Relaxed structures: Pm-3m YMg(110) on F-43m SiC(110)

2 cells of YMg(110) on 3 of SiC(110), with [1-10] along [1-1-2]; the film is strained by −0.9% and −0.9% in the plane and +0.5% along its normal. The learned potential PET-MAD placed the film on the substrate, for up to three pairs of terminations. DFT then relaxed up to 6 Å on each side of the interface, with the rest of the substrate held and the rest of the film rigid, and the same atoms of each slab alone.

The interface (36 C, 10 Mg, 36 Si and 10 Y atoms), relaxed in r2SCAN+rVV10:
92
Lattice="3.0762 4.3503 0 -6.1523 4.3503 0 0 0 43.2" pbc="T T F"
C -0.002 1.129 6.713
C -3.079 5.479 6.713
C -0.002 5.479 6.713
Si -1.542 1.952 6.95
Si -4.618 6.303 6.95
Si -1.542 6.303 6.95
Si -0.001 0.003 8.182
C -4.616 3.291 8.219
C -1.54 3.291 8.219
C 1.536 3.291 8.219
Si -3.077 4.353 8.182
Si -0.001 4.353 8.182
C -0.002 1.084 9.764
Si -1.539 2.173 9.79
Si 1.537 2.173 9.79
C -3.078 5.435 9.764
C -0.002 5.435 9.764
Si -1.539 6.523 9.79
Si -0.001 0.002 11.305
C -4.616 3.267 11.308
C -1.54 3.267 11.308
C 1.536 3.267 11.308
Si -3.077 4.353 11.305
Si -0.001 4.353 11.305
C 0 1.088 12.843
Si -1.538 2.175 12.843
Si 1.538 2.175 12.843
C -3.076 5.438 12.843
C 0 5.438 12.843
Si -1.538 6.525 12.843
Si 0 0 14.381
C -4.614 3.263 14.381
C -1.538 3.263 14.381
C 1.538 3.263 14.381
Si -3.076 4.35 14.381
Si 0 4.35 14.381
C 0 1.088 15.919
Si -1.538 2.175 15.919
Si 1.538 2.175 15.919
C -3.076 5.438 15.919
C 0 5.438 15.919
Si -1.538 6.525 15.919
Si 0 0 17.457
C -4.614 3.263 17.457
C -1.538 3.263 17.457
C 1.538 3.263 17.457
Si -3.076 4.35 17.457
Si 0 4.35 17.457
C 0.003 1.098 18.993
Si -1.544 2.174 19.005
Si 1.543 2.182 19.005
C -3.076 5.439 18.998
C -0.004 5.432 18.992
Si -1.538 6.525 18.989
Si 0.013 0.017 20.529
C 1.551 3.278 20.547
Si -3.084 4.346 20.533
Si -0.006 4.336 20.527
C -1.541 7.61 20.517
C -1.55 3.251 20.559
Si -1.534 6.507 22.049
C 0.023 1.136 22.062
Si -1.558 2.149 22.119
Si 1.549 2.232 22.124
C -0.02 5.414 22.052
C -3.082 5.455 22.084
Si -6.078 4.323 23.529
Si -3.082 4.254 23.525
C -1.53 7.583 23.517
Si -0.072 4.275 23.556
C -1.571 3.164 23.702
C 1.555 3.362 23.666
Mg -4.645 6.32 25.408
Y 1.52 5.373 25.594
Mg -1.52 4.211 25.78
Y -1.553 7.461 25.784
Y -3.101 5.316 28.435
Mg 0.04 6.379 28.428
Mg -3.134 8.583 28.433
Y 0.022 3.12 28.454
Mg -1.547 4.221 31.125
Y 1.529 5.309 31.125
Mg -4.623 6.396 31.125
Y -1.547 7.484 31.125
Mg -0.009 6.398 33.761
Mg -3.085 8.573 33.761
Y -0.012 3.134 33.854
Y -3.088 5.309 33.854
Y 1.524 5.308 36.373
Y -1.552 7.483 36.373
Mg -1.551 4.222 36.537
Mg -4.628 6.397 36.537

The strained slab of Pm-3m YMg(110) alone (10 Mg and 10 Y atoms), relaxed in r2SCAN+rVV10:
20
Lattice="3.0762 4.3503 0 -6.1523 4.3503 0 0 0 24" pbc="T T F"
Mg -1.564 4.22 6.484
Mg -4.64 6.395 6.484
Y 1.512 5.308 6.759
Y -1.564 7.483 6.759
Y -0.026 3.133 9.21
Y -3.102 5.309 9.21
Mg -0.026 6.396 9.375
Mg -3.102 8.571 9.375
Mg -1.563 4.221 12.002
Y 1.514 5.309 12.002
Mg -4.639 6.396 12.002
Y -1.563 7.484 12.002
Mg -0.025 6.398 14.639
Mg -3.101 8.573 14.639
Y -0.028 3.133 14.732
Y -3.104 5.309 14.732
Y 1.508 5.308 17.25
Y -1.568 7.483 17.25
Mg -1.567 4.222 17.414
Mg -4.643 6.397 17.414
